Relaxed point defects in SrBa3As4Li4 (P-3m1)

Each is one defect in a periodic cell, named by the atoms that it adds and removes. Nearby atoms may have rearranged, and its site needn't be the most stable one. Unless it was free, the lattice is the bulk crystal's, which may come from another functional.

As in place of one Sr atom (As29Ba21Li28Sr6, charge -3), relaxed in r2SCAN:
84
Lattice="9.1895 7.9583 0 -2.2974 11.9375 0 0 0 17.3404" pbc="T T T"
Sr -0.077 7.992 0.006
Sr 4.903 7.974 0.021
Sr 7.037 11.714 0.042
Sr 2.377 3.934 0.079
Sr 4.686 15.897 0.097
Li 6.594 18.413 0.927
Li -0.881 12.977 1.071
Li 2.352 9.231 1.614
Li 4.66 13.171 1.736
As -0.02 10.613 1.805
Li 0.028 5.281 1.91
Li 4.617 5.309 1.917
As 2.306 6.618 1.939
Li 7.053 9.184 1.944
As 6.924 14.439 1.924
As 2.413 14.596 1.943
As 4.596 10.569 1.973
As 0.018 2.755 2.4
As 6.765 6.567 2.385
Ba 2.215 11.964 4.046
Ba -0.072 7.984 4.067
Ba 2.406 3.932 4.185
Ba 4.527 7.977 4.204
Ba -2.236 11.874 4.162
Ba 6.857 11.936 4.209
Ba 4.702 15.833 4.153
Li 0.01 2.644 6.256
Li 6.887 6.604 6.265
Li 2.283 6.623 6.421
Li 4.572 10.612 6.41
As 0.015 5.309 6.475
As 4.602 5.28 6.516
As 2.285 9.284 6.451
As 6.893 9.267 6.471
Li 0.026 10.591 6.472
As 0.035 13.231 6.476
As 4.603 13.242 6.501
Li 2.336 14.567 6.453
Li 6.926 14.564 6.478
As 6.933 17.217 6.472
Ba 2.296 3.949 8.647
Ba 0.034 7.936 8.673
Ba 4.649 7.935 8.658
Ba 9.178 7.958 8.655
Ba 2.334 11.922 8.676
Ba 6.933 11.884 8.67
Ba 4.629 15.915 8.659
As 0.052 2.631 10.921
Li 0.055 5.306 10.909
Li 4.63 5.257 10.861
As 2.325 6.607 10.891
As 6.94 6.593 10.906
Li 2.335 9.262 10.898
As 0.038 10.586 10.9
As 4.628 10.587 10.941
Li 4.613 13.248 10.924
Li 0.046 13.253 10.913
As 2.329 14.565 10.916
As 6.937 14.583 10.897
Li 6.944 17.211 10.917
Li 6.938 9.245 11.062
Ba 4.548 7.843 13.137
Ba 6.958 12.021 13.109
Ba 2.347 3.985 13.2
Ba -2.167 11.875 13.194
Ba 2.287 11.865 13.225
Ba 4.64 15.904 13.189
Ba 0.088 7.991 13.29
As 6.846 9.296 14.862
As 0.182 13.368 15.327
As 6.901 17.074 15.345
As 0.074 5.23 15.429
As 2.433 9.202 15.448
Li 4.597 10.607 15.42
As 4.652 13.216 15.386
Li 0.121 2.459 15.537
As 4.722 5.315 15.467
Li 2.426 14.62 15.514
Li 7.168 6.695 15.574
Li 6.923 14.457 15.595
Li 2.398 6.627 15.753
Li -0.948 11.199 16.28
As 8.036 8.758 16.966
Sr 2.26 11.926 17.29

As in place of one Sr atom (As29Ba21Li28Sr6, charge -5), loosely relaxed in r2SCAN:
84
Lattice="9.1895 7.9583 0 -2.2974 11.9375 0 0 0 17.3404" pbc="T T T"
Sr 7.159 11.575 0.019
As 0.078 1.099 0.145
Sr -0.089 7.998 0.061
Li 6.921 18.576 1.019
Li 4.652 13.131 1.465
Li 4.478 5.19 1.676
Li 7.291 9.045 1.775
Li 2.371 9.184 1.77
As 4.637 10.498 1.837
Li -0.303 13.064 1.817
As 2.271 6.56 1.913
As 6.879 14.413 1.88
As 2.271 14.472 1.876
Li 0.003 5.27 2.036
As 6.742 6.508 2.037
As 0.163 10.484 2.084
As 0.013 2.832 2.762
Ba 4.646 15.849 4.027
Ba -0.067 7.907 4.12
Ba 4.63 7.925 4.099
Ba 2.335 11.906 4.087
Ba 6.902 19.795 4.144
Ba 2.452 3.985 4.208
Ba 6.715 11.911 4.161
Li -0.014 2.685 6.052
Li 2.297 6.621 6.443
Li 6.89 6.592 6.4
As 2.297 9.259 6.427
Li 0.017 10.583 6.371
As 0.026 13.222 6.434
Li 2.324 14.569 6.437
As 6.889 17.211 6.44
As -0.002 5.327 6.543
As 4.623 5.291 6.492
As 6.869 9.24 6.454
Li 4.562 10.581 6.469
As 4.583 13.253 6.493
Li 6.886 14.555 6.456
Ba 0.009 0.055 8.659
Ba 2.254 3.912 8.654
Ba 4.625 7.946 8.673
Ba 0 7.957 8.664
Ba 2.254 11.943 8.68
Ba 6.926 11.879 8.654
Ba 4.6 15.908 8.663
Li 4.594 5.27 10.836
As 2.286 6.63 10.817
As 4.582 10.601 10.787
As 2.324 14.593 10.833
As -0.012 2.652 10.88
Li -0.008 5.332 10.902
As 6.892 6.6 10.867
Li 2.303 9.245 10.873
As -0.007 10.577 10.87
Li 4.59 13.273 10.883
As 6.886 14.615 10.886
Li 6.895 17.223 10.892
Li 6.86 9.28 11.094
Li 0.031 13.264 11.164
Ba 2.297 4.048 13.14
Ba 6.876 12.016 13.143
Ba 4.533 7.794 13.208
Ba 2.359 11.784 13.16
Ba 6.87 19.825 13.176
Ba 0 8.015 13.324
Ba 4.575 15.973 13.271
As 0.199 13.323 14.808
As 6.701 9.382 14.88
Li 0.006 2.337 15.35
As -0.017 5.251 15.377
As 2.355 9.164 15.427
As 4.582 13.238 15.418
Li 2.313 14.573 15.411
As 6.88 17.173 15.419
As 4.495 5.204 15.451
Li 4.586 10.61 15.501
Li 6.868 14.46 15.712
Li 2.253 6.505 15.75
Li -0.851 11.338 16.117
Li 7.774 7.448 16.237
Sr 2.169 11.85 17.25
Sr 2.097 3.617 17.313
Sr 4.69 7.884 17.259
Sr 4.622 16.005 17.335

As in place of one Sr atom (As29Ba21Li28Sr6, charge -2, atomic moments summing to 0.5 μB), relaxed in r2SCAN:
84
Lattice="9.1895 7.9583 0 -2.2974 11.9375 0 0 0 17.3404" pbc="T T T"
As 7.833 7.192 0.188
Li -0.146 13.179 1.372
Li 4.631 13.294 1.632
Li 7.085 9.256 1.708
Li 6.969 17.429 1.7
Li 0.01 5.405 1.833
Li 2.405 9.255 1.809
As 0.016 2.79 1.921
Li 4.534 5.259 1.946
As 0.129 10.573 1.926
As 4.689 10.599 1.893
As 2.316 14.593 1.87
As 6.908 14.674 1.87
As 2.33 6.647 1.96
As 6.812 6.587 2.36
Ba 2.306 3.946 4.127
Ba 0.01 7.995 4.138
Ba 6.906 11.946 4.114
Ba -2.178 12.006 4.068
Ba 2.307 11.989 4.079
Ba 4.56 8.037 4.227
Ba 4.647 15.825 4.196
Li 6.939 6.652 6.289
Li 0.013 2.667 6.419
As 0.021 5.314 6.397
As 4.623 5.315 6.377
Li 2.302 6.636 6.394
As 2.314 9.311 6.42
As 6.924 9.31 6.4
Li 0.024 10.634 6.413
Li 4.61 10.648 6.421
As 0.021 13.275 6.407
As 4.618 13.272 6.414
Li 2.309 14.603 6.411
Li 6.932 14.588 6.433
As 6.929 17.257 6.395
Ba 2.318 3.997 8.655
Ba 0.014 7.978 8.66
Ba 4.64 7.954 8.652
Ba -2.294 11.933 8.661
Ba 6.918 11.938 8.672
Ba 2.316 11.956 8.657
Ba 4.62 15.944 8.664
As 6.911 14.598 10.846
As 0.031 2.662 10.854
Li 0.034 5.339 10.899
Li 4.584 5.291 10.944
As 2.31 6.641 10.855
As 6.914 6.629 10.872
Li 2.328 9.306 10.86
As 0.025 10.638 10.853
As 4.616 10.623 10.866
Li 4.604 13.243 10.921
Li 0.017 13.267 10.855
As 2.295 14.58 10.88
Li 6.948 9.278 10.975
Li 6.914 17.274 10.979
Ba 4.617 7.968 13.072
Ba 4.582 15.877 13.103
Ba 2.214 3.901 13.226
Ba 0.06 8.068 13.159
Ba 2.232 11.9 13.23
Ba 7.002 11.965 13.156
Ba -2.179 11.992 13.301
As 6.849 9.323 15.161
As 6.867 17.166 15.161
As 4.591 5.279 15.278
As 0.032 5.461 15.317
Li 6.884 6.629 15.312
As 2.447 9.231 15.338
Li 2.367 6.661 15.361
Li 4.638 10.594 15.425
As 4.617 13.259 15.36
As 0.03 13.267 15.536
Li 6.884 14.628 15.454
Li 2.311 14.582 15.631
Li -0.107 1.543 16.691
Li -1.029 11.061 16.687
Sr 0.091 8.02 17.213
Sr 2.318 11.826 17.249
Sr 6.989 11.977 17.215
Sr 2.238 4.052 17.258
Sr 4.71 7.907 17.268
Sr 4.618 16.063 17.289

Li in place of one As atom (As27Ba21Li29Sr7, charge +4), relaxed in r2SCAN:
84
Lattice="9.1895 7.9583 0 -2.2974 11.9375 0 0 0 17.3404" pbc="T T T"
Sr 4.589 15.918 0.053
Li -0.01 5.577 1.475
Li 6.664 9.14 1.526
Li 0.238 13.141 1.556
As 2.299 6.611 2.027
As 6.95 6.646 2.033
As -0.024 10.622 2.035
As 4.606 10.623 2.032
As 6.87 14.533 2.034
As 2.258 14.64 2.045
Li 4.658 5.368 2.08
Li 2.298 9.287 2.067
Li 4.51 13.285 2.078
Li 6.912 17.159 2.072
Ba 0.024 7.864 4.291
Ba 4.654 8.019 4.299
Ba 2.21 11.956 4.304
Ba 4.596 15.918 4.342
Ba 2.407 4.056 4.396
Ba 6.785 11.999 4.393
Ba 6.895 19.759 4.397
Li -0.005 2.652 6.492
As 0.002 5.278 6.501
As 4.588 5.305 6.515
Li 2.315 6.663 6.536
As 2.296 9.285 6.484
As 6.912 9.301 6.5
Li 0.013 10.574 6.529
Li 4.555 10.614 6.538
As -0.027 13.276 6.496
As 4.598 13.259 6.521
As 6.893 17.247 6.519
Li 6.866 6.635 6.573
Li 2.3 14.574 6.565
Li 6.903 14.608 6.572
Ba 0.01 0.009 8.742
Ba 2.287 3.977 8.744
Ba 0.033 7.938 8.719
Ba 4.596 7.989 8.72
Ba 2.261 11.921 8.718
Ba 6.905 11.927 8.744
Ba 4.593 15.917 8.715
Li 6.901 17.197 10.847
Li 4.637 5.327 10.85
As 6.901 6.638 10.915
Li 2.302 9.281 10.95
Li 4.564 13.28 10.851
As 2.291 14.59 10.921
As 6.899 14.578 10.92
Li 0.014 5.281 11.003
As 2.315 6.634 10.965
Li 6.912 9.303 11
As -0.004 10.594 10.975
As 4.588 10.621 10.969
Li -0.021 13.266 11.012
As 0.003 2.653 11.316
Ba 2.502 4.076 13.098
Ba -0.004 7.931 13.113
Ba 4.616 7.956 13.113
Ba 2.286 11.952 13.105
Ba 6.722 12.065 13.108
Ba 4.597 15.918 13.116
Ba 6.86 19.675 13.095
Li 0.017 2.642 14.174
As 2.297 9.287 15.342
As 4.65 5.354 15.354
Li 2.25 6.652 15.394
Li 0.033 10.647 15.363
Li 4.596 10.566 15.384
As 4.522 13.286 15.356
As 6.908 17.177 15.357
Li 6.876 6.643 15.492
Li 2.292 14.577 15.464
Li 6.904 14.603 15.498
As -0.115 13.34 15.641
As -0.005 5.178 15.673
As 7.01 9.349 15.652
Li -0.011 2.665 16.406
Sr 2.615 4.172 17.308
Sr 4.474 7.924 17.33
Sr 0.03 8.096 17.326
Sr 2.378 11.86 17.323
Sr 6.557 12.106 17.31
Sr 6.912 19.532 17.307

Li in place of one As atom (As27Ba21Li29Sr7, charge -2), relaxed in r2SCAN:
84
Lattice="9.1895 7.9583 0 -2.2974 11.9375 0 0 0 17.3404" pbc="T T T"
Sr -0.005 7.958 0.02
Sr 4.601 7.965 0.012
Sr 2.298 11.957 0.018
Sr 4.592 15.932 0.018
Li 4.566 5.301 1.849
Li 4.623 13.261 1.847
Li -0.004 5.318 1.887
Li 2.298 9.295 1.86
Li 6.887 9.293 1.902
Li 0.001 13.272 1.883
Li 6.894 17.285 1.857
As -0.008 2.659 2.001
As 2.29 6.643 1.975
As 6.885 6.648 1.973
As -0.004 10.63 1.968
As 4.599 10.617 1.969
As 2.292 14.598 1.975
As 6.89 14.606 1.979
Ba -0.006 0.044 4.24
Ba 2.264 3.974 4.23
Ba -0.008 7.975 4.191
Ba 4.589 7.958 4.198
Ba 6.915 11.932 4.232
Ba 2.306 11.955 4.19
Ba 4.588 15.935 4.185
As -0.009 5.331 6.362
As 4.591 5.314 6.392
Li 2.283 6.628 6.407
Li 6.874 6.631 6.417
As 2.295 9.29 6.412
As 6.873 9.281 6.421
Li 0.005 10.61 6.391
Li 4.588 10.607 6.412
As 0.01 13.25 6.386
As 4.582 13.277 6.381
Li 2.288 14.599 6.414
Li 6.885 14.597 6.381
As 6.889 17.237 6.401
Li -0.017 2.671 6.696
Ba -0.013 7.927 8.632
Ba 4.563 7.923 8.635
Ba 2.292 11.924 8.631
Ba 4.577 15.897 8.645
Ba 6.906 19.789 8.629
Ba 2.336 3.979 8.677
Ba 6.789 11.995 8.656
Li 0.125 2.728 10.909
Li 4.623 5.298 10.895
Li -0.037 5.533 10.883
As 2.352 6.636 10.897
As 6.886 6.613 10.901
Li 2.306 9.248 10.901
Li 6.731 9.165 10.896
As 0.036 10.483 10.902
As 4.591 10.589 10.899
Li 0.212 13.043 10.905
Li 4.574 13.264 10.899
As 2.339 14.57 10.898
As 6.822 14.63 10.899
Li 6.891 17.212 10.893
Ba 2.349 3.987 13.118
Ba 6.782 11.995 13.139
Ba -0.009 7.917 13.166
Ba 4.562 7.919 13.169
Ba 2.296 11.922 13.177
Ba 4.578 15.895 13.157
Ba 6.91 19.768 13.172
Li -0.008 2.667 15.119
As -0.003 5.327 15.445
As 4.59 5.312 15.429
As 2.298 9.287 15.412
As 6.879 9.28 15.383
As 0.011 13.253 15.42
As 4.588 13.276 15.44
As 6.893 17.237 15.419
Li 2.288 6.624 15.51
Li 6.883 6.633 15.49
Li 0 10.608 15.531
Li 4.595 10.612 15.505
Li 2.284 14.603 15.5
Li 6.889 14.591 15.523
Sr -0.008 0.072 17.325
Sr 2.24 3.959 17.33
Sr 6.943 11.914 17.326

Li in place of one As atom (As27Ba21Li29Sr7, charge +3, atomic moments summing to 0.2 μB), relaxed in r2SCAN:
84
Lattice="9.1895 7.9583 0 -2.2974 11.9375 0 0 0 17.3404" pbc="T T T"
Sr 4.535 7.947 0.014
Sr 0.02 8.026 0.011
Sr 2.329 11.898 0.012
Sr 4.593 15.914 0.053
Li -0.004 5.439 1.593
Li 6.785 9.213 1.625
Li 0.116 13.204 1.668
As 2.303 6.615 2.021
As 6.937 6.642 2.027
Li 2.296 9.288 2.017
As -0.02 10.612 2.032
As 4.603 10.619 2.021
As 6.881 14.548 2.026
As 2.269 14.627 2.04
Li 4.652 5.354 2.065
Li 4.526 13.285 2.064
Li 6.905 17.172 2.06
Ba 0.023 7.886 4.284
Ba 4.637 8.012 4.288
Ba 2.233 11.948 4.294
Ba 4.597 15.915 4.329
Ba 2.374 4.037 4.351
Ba 6.815 11.982 4.351
Ba 6.893 19.799 4.353
Li -0.003 2.653 6.49
As 0.001 5.282 6.499
As 4.586 5.304 6.499
Li 6.87 6.636 6.549
Li 2.312 6.657 6.523
As 2.296 9.286 6.482
As 6.91 9.299 6.497
Li 0.006 10.582 6.517
Li 4.565 10.616 6.525
As -0.024 13.275 6.493
As 4.6 13.258 6.499
Li 2.298 14.577 6.543
Li 6.901 14.606 6.549
As 6.893 17.251 6.502
Ba 2.296 3.982 8.741
Ba 0.024 7.944 8.718
Ba 4.594 7.986 8.718
Ba -2.29 11.937 8.739
Ba 2.27 11.924 8.718
Ba 6.892 11.934 8.739
Ba 4.595 15.916 8.707
Li 4.632 5.329 10.862
As 6.901 6.637 10.918
Li 2.3 9.283 10.942
Li 4.561 13.279 10.857
As 2.29 14.594 10.924
As 6.895 14.58 10.921
Li 6.901 17.201 10.861
Li 0.009 5.284 10.996
As 2.314 6.636 10.956
Li 6.91 9.301 10.995
As -0.004 10.595 10.963
As 4.584 10.621 10.958
Li -0.02 13.268 11.008
As -0.001 2.655 11.279
Ba 2.469 4.071 13.106
Ba 0.004 7.925 13.121
Ba 4.618 7.976 13.122
Ba 2.273 11.947 13.114
Ba 6.727 12.046 13.106
Ba 4.599 15.917 13.111
Ba 6.875 19.703 13.106
Li 0 2.653 14.265
As 4.651 5.352 15.361
Li 2.27 6.656 15.425
As 2.297 9.285 15.361
Li 0.031 10.625 15.392
Li 4.582 10.58 15.416
As 4.527 13.285 15.366
Li 2.291 14.579 15.448
As 6.907 17.176 15.364
Li 6.884 6.644 15.482
Li 6.905 14.594 15.481
As 0 5.186 15.585
As 6.999 9.346 15.572
As -0.102 13.327 15.557
Li -0.003 2.659 16.535
Sr 2.577 4.141 17.324
Sr 6.604 12.084 17.326
Sr 6.913 19.58 17.323

Li in place of one As atom (As27Ba21Li29Sr7, charge +1, atomic moments summing to 0.2 μB), relaxed in r2SCAN:
84
Lattice="9.1895 7.9583 0 -2.2974 11.9375 0 0 0 17.3404" pbc="T T T"
Sr -0.005 0.05 0.006
Sr 2.253 3.953 0.007
Sr -0.006 7.952 0.023
Sr 4.604 7.955 0.022
Sr 2.294 11.944 0.025
Sr 6.938 11.915 0.006
Sr 4.598 15.92 0.025
Li 4.578 5.294 1.849
Li 2.299 9.282 1.846
Li 4.615 13.253 1.848
Li 0.001 5.309 1.884
Li 6.89 9.284 1.884
Li 0.003 13.261 1.881
Li 6.896 17.264 1.852
As -0.002 2.653 1.985
As 2.29 6.628 1.953
As 6.89 6.636 1.958
As -0.002 10.617 1.953
As 4.6 10.609 1.951
As 2.294 14.588 1.954
As 6.894 14.591 1.958
Ba -0.005 0.027 4.197
Ba 2.273 3.965 4.195
Ba -0.004 7.964 4.168
Ba 4.59 7.951 4.168
Ba 2.303 11.937 4.166
Ba 6.915 11.927 4.196
Ba 4.595 15.919 4.162
As -0.002 5.325 6.416
As 4.601 5.306 6.398
Li 2.288 6.649 6.357
Li 6.87 6.627 6.368
As 2.296 9.286 6.411
As 6.873 9.275 6.419
Li 0.013 10.608 6.353
Li 4.581 10.597 6.356
As 0.016 13.254 6.412
As 4.591 13.27 6.401
Li 2.309 14.58 6.357
Li 6.892 14.609 6.364
As 6.886 17.237 6.401
Li -0.004 2.654 6.576
Ba 2.403 4.035 8.543
Ba 6.793 11.992 8.548
Ba 6.896 19.779 8.547
Ba 0.008 7.965 8.599
Ba 4.581 7.96 8.602
Ba 2.3 11.925 8.592
Ba 4.596 15.914 8.629
Li 0.019 2.655 10.877
Li 4.611 5.334 10.889
Li -0.007 5.564 10.894
As 2.299 6.616 10.891
As 6.924 6.627 10.891
Li 6.674 9.156 10.89
Li 2.288 9.292 10.892
As -0.016 10.606 10.892
As 4.597 10.611 10.891
Li 0.239 13.13 10.901
Li 4.561 13.258 10.89
As 2.288 14.625 10.892
As 6.88 14.571 10.892
Li 6.909 17.222 10.889
Ba 2.414 4.044 13.235
Ba 0.012 7.966 13.193
Ba 4.582 7.962 13.191
Ba 2.304 11.922 13.203
Ba 6.785 11.995 13.23
Ba 4.597 15.913 13.162
Ba 6.899 19.767 13.231
Li 0 2.653 15.267
As 0.001 5.316 15.369
As 4.604 5.308 15.401
As 2.298 9.285 15.39
As 6.884 9.278 15.367
As 0.012 13.258 15.375
As 4.593 13.269 15.4
As 6.891 17.236 15.397
Li 6.884 6.63 15.54
Li 6.892 14.598 15.544
Li 2.293 6.641 15.566
Li 0.006 10.61 15.569
Li 4.589 10.604 15.57
Li 2.303 14.588 15.558

Li in place of one As atom (As27Ba21Li29Sr7, charge -1, atomic moments summing to 0.2 μB), relaxed in r2SCAN:
84
Lattice="9.1895 7.9583 0 -2.2974 11.9375 0 0 0 17.3404" pbc="T T T"
Sr -0.007 7.961 0.014
Sr 4.601 7.963 0.012
Sr 2.291 11.95 0.015
Sr 4.594 15.929 0.011
Li 4.571 5.299 1.849
Li 4.615 13.259 1.844
Li -0.004 5.316 1.885
Li 2.298 9.29 1.864
Li 6.886 9.288 1.905
Li 0.001 13.268 1.896
Li 6.893 17.276 1.857
As -0.007 2.657 2.002
As 2.29 6.638 1.971
As 6.885 6.641 1.975
As -0.004 10.625 1.969
As 4.595 10.614 1.969
As 2.292 14.594 1.971
As 6.889 14.602 1.975
Ba -0.005 0.024 4.226
Ba 2.274 3.975 4.223
Ba -0.008 7.969 4.196
Ba 4.586 7.951 4.199
Ba 2.303 11.946 4.195
Ba 6.904 11.937 4.221
Ba 4.588 15.923 4.192
As -0.008 5.326 6.387
As 4.593 5.308 6.419
Li 2.284 6.629 6.415
Li 6.88 6.631 6.421
As 2.293 9.283 6.422
As 6.874 9.278 6.413
Li -0.002 10.608 6.405
Li 4.583 10.603 6.407
As 0.008 13.252 6.403
As 4.581 13.267 6.41
Li 2.291 14.592 6.417
Li 6.883 14.595 6.407
As 6.886 17.237 6.42
Li -0.012 2.662 6.59
Ba 4.572 7.936 8.637
Ba -0.006 7.951 8.642
Ba 2.297 11.922 8.633
Ba 6.81 11.957 8.645
Ba 6.894 19.84 8.649
Ba 2.328 3.986 8.663
Ba 4.586 15.908 8.661
Li 0.059 2.644 10.908
Li 4.602 5.295 10.89
Li 0.015 5.498 10.912
As 6.869 6.581 10.904
As 2.345 6.66 10.89
Li 6.688 9.148 10.886
Li 2.294 9.278 10.898
As 0.008 10.538 10.904
As 4.559 10.611 10.9
Li 0.23 13.097 10.899
Li 4.585 13.263 10.894
As 2.342 14.573 10.901
As 6.873 14.605 10.895
Li 6.891 17.216 10.894
Ba 2.366 3.991 13.148
Ba 6.811 11.976 13.142
Ba 4.591 15.908 13.147
Ba 6.891 19.818 13.143
Ba 4.57 7.939 13.164
Ba -0.002 7.952 13.167
Ba 2.311 11.921 13.176
Li -0.006 2.665 15.194
As -0.002 5.325 15.416
As 4.597 5.314 15.41
As 2.295 9.286 15.397
As 6.877 9.281 15.385
As 0.01 13.258 15.396
As 4.589 13.27 15.418
As 6.891 17.241 15.4
Li 2.291 6.63 15.515
Li 6.887 6.637 15.489
Li -0.005 10.614 15.512
Li 4.591 10.612 15.515
Li 2.294 14.598 15.509
Li 6.887 14.59 15.51
Sr -0.006 0.061 17.327
Sr 2.247 3.957 17.332
Sr 6.936 11.915 17.329

Ba in place of one As atom (As27Ba22Li28Sr7, charge +1, atomic moments summing to 0.7 μB), loosely relaxed in r2SCAN:
84
Lattice="9.1895 7.9583 0 -2.2974 11.9375 0 0 0 17.3404" pbc="T T T"
Li 6.617 9.137 0.387
As 6.876 6.658 1.7
As 4.622 10.584 1.715
Li -0.028 5.319 1.892
Li 4.592 5.264 1.914
Li 2.288 9.293 1.891
Li 0.041 13.235 1.923
Li 4.586 13.274 1.891
Li 6.902 17.273 1.863
As 2.244 6.573 2.02
As 0.058 10.592 1.988
As 2.292 14.593 2.005
As 6.891 14.658 1.984
Ba 7.376 9.544 3.066
Ba 4.516 7.915 4.227
Ba 2.398 11.932 4.237
Ba 4.612 16.017 4.221
Ba 2.316 3.97 4.288
Ba 0.043 7.975 4.263
Ba -1.86 11.68 4.495
Ba 6.869 12.414 4.469
Li 0.02 2.674 6.264
As 4.627 5.345 6.429
Li 6.927 6.714 6.418
As 2.369 9.298 6.443
As 6.94 9.327 6.417
Li 4.673 10.617 6.424
As 0.045 5.371 6.55
Li 2.324 6.651 6.527
As 0.114 13.264 6.527
As 4.613 13.345 6.507
Li 2.342 14.628 6.477
As 6.947 17.253 6.546
Li 0.155 10.593 6.688
Li 6.926 14.705 6.691
Ba 0.03 0.065 8.7
Ba 2.318 3.975 8.69
Ba 0.069 7.974 8.743
Ba 4.639 7.98 8.689
Ba 6.948 11.937 8.71
Ba 2.394 11.976 8.719
Ba 4.584 15.979 8.708
As 0.024 2.663 10.913
Li 0.029 5.313 10.894
Li 4.599 5.327 10.925
As 2.333 6.644 10.92
As 6.916 6.665 10.889
Li 2.352 9.302 10.914
Li 6.92 9.3 10.915
As 0.041 10.635 10.887
As 4.641 10.626 10.899
Li 0.047 13.263 10.897
Li 4.647 13.304 10.907
As 2.328 14.612 10.919
As 6.916 14.614 10.884
Li 6.92 17.277 10.852
Ba 0.006 0.009 13.116
Ba 2.282 3.941 13.097
Ba 0.002 7.978 13.05
Ba 4.641 7.976 13.124
Ba 2.366 11.94 13.101
Ba 6.906 11.937 13.116
Ba 4.603 15.987 13.1
Li 2.227 6.602 15.197
As -0.006 5.315 15.342
As 4.567 5.29 15.312
As 2.287 9.263 15.301
As 6.912 9.294 15.318
Li 0.061 10.581 15.278
As 0.027 13.256 15.34
As 4.598 13.299 15.306
Li 2.307 14.59 15.337
Li 6.902 14.659 15.273
As 6.922 17.244 15.316
Li -0.02 2.647 15.564
Li 6.872 6.667 15.634
Li 4.607 10.575 15.603
Sr -2.084 11.779 17.243
Sr 6.836 12.203 17.24
Sr 2.349 3.989 17.278
Sr 4.259 7.76 17.276
Sr -0.001 7.952 17.298
Sr 2.284 11.956 17.295
Sr 4.589 15.891 17.29

Ba in place of one As atom (As27Ba22Li28Sr7, charge +3), loosely relaxed in r2SCAN:
84
Lattice="9.1895 7.9583 0 -2.2974 11.9375 0 0 0 17.3404" pbc="T T T"
Sr 0.018 7.9 0.016
Sr 4.632 8.002 0.017
Sr 2.241 11.955 0.013
Sr 4.597 15.915 0.047
Sr 2.786 4.288 0.075
Sr 6.405 12.195 0.053
Sr 6.915 19.333 0.066
Li 2.291 9.292 1.925
Li 0.002 5.379 2.021
As 2.323 6.639 2.044
Li 6.834 9.252 2.012
As -0.011 10.58 2.04
As 4.577 10.624 2.031
Li 0.06 13.233 2.028
As 6.937 6.627 2.056
As 2.287 14.637 2.062
As 6.88 14.557 2.051
Li 4.699 5.381 2.228
Li 4.487 13.303 2.205
Li 6.912 17.123 2.209
Ba 0.051 7.941 4.33
Ba 4.583 8.017 4.329
Ba 2.258 11.901 4.336
Ba 6.899 19.845 4.347
Ba 2.34 4.008 4.353
Ba 6.852 11.959 4.351
Ba 4.602 15.911 4.378
Li -0.001 2.65 6.466
As 0.003 5.289 6.485
As 4.591 5.31 6.491
Li 2.31 6.638 6.549
Li 6.881 6.644 6.528
As 2.297 9.286 6.509
As 6.903 9.296 6.487
As -0.017 13.268 6.487
As 4.595 13.257 6.49
Li 2.288 14.58 6.535
Li 6.905 14.593 6.536
As 6.897 17.247 6.495
Li -0.008 10.595 6.557
Li 4.582 10.623 6.56
Ba 0.001 0.023 8.723
Ba 2.274 3.968 8.725
Ba 0.014 7.928 8.702
Ba 4.61 7.978 8.702
Ba 2.262 11.942 8.699
Ba 6.918 11.927 8.723
Ba 4.594 15.918 8.676
Li 4.631 5.328 10.808
Li 2.3 9.282 10.849
Li 4.558 13.281 10.789
Li 6.899 17.2 10.801
As 2.31 6.635 10.894
As 6.898 6.63 10.887
As -0.002 10.597 10.893
As 4.584 10.618 10.886
As 2.294 14.594 10.884
As 6.887 14.585 10.884
Li 0.002 5.285 11.004
Li 6.912 9.294 10.997
Li -0.018 13.273 11.002
As -0.004 2.655 11.209
Ba 2.495 4.099 13.054
Ba 0.024 7.952 13.069
Ba 4.585 7.982 13.07
Ba 2.289 11.915 13.061
Ba 6.679 12.051 13.05
Ba 4.592 15.917 13.057
Ba 6.896 19.664 13.052
Li -0.018 2.655 13.978
As 0.013 5.308 15.286
As 4.676 5.364 15.313
Li 6.893 6.633 15.342
Li 2.313 6.694 15.349
As 6.887 9.304 15.294
Li 0.044 10.562 15.349
As 0 13.25 15.269
As 4.501 13.301 15.333
Li 2.293 14.597 15.33
Li 6.889 14.592 15.343
As 6.901 17.147 15.317
As 2.296 9.283 15.387
Li 4.526 10.599 15.362
Ba 0.005 2.659 16.906
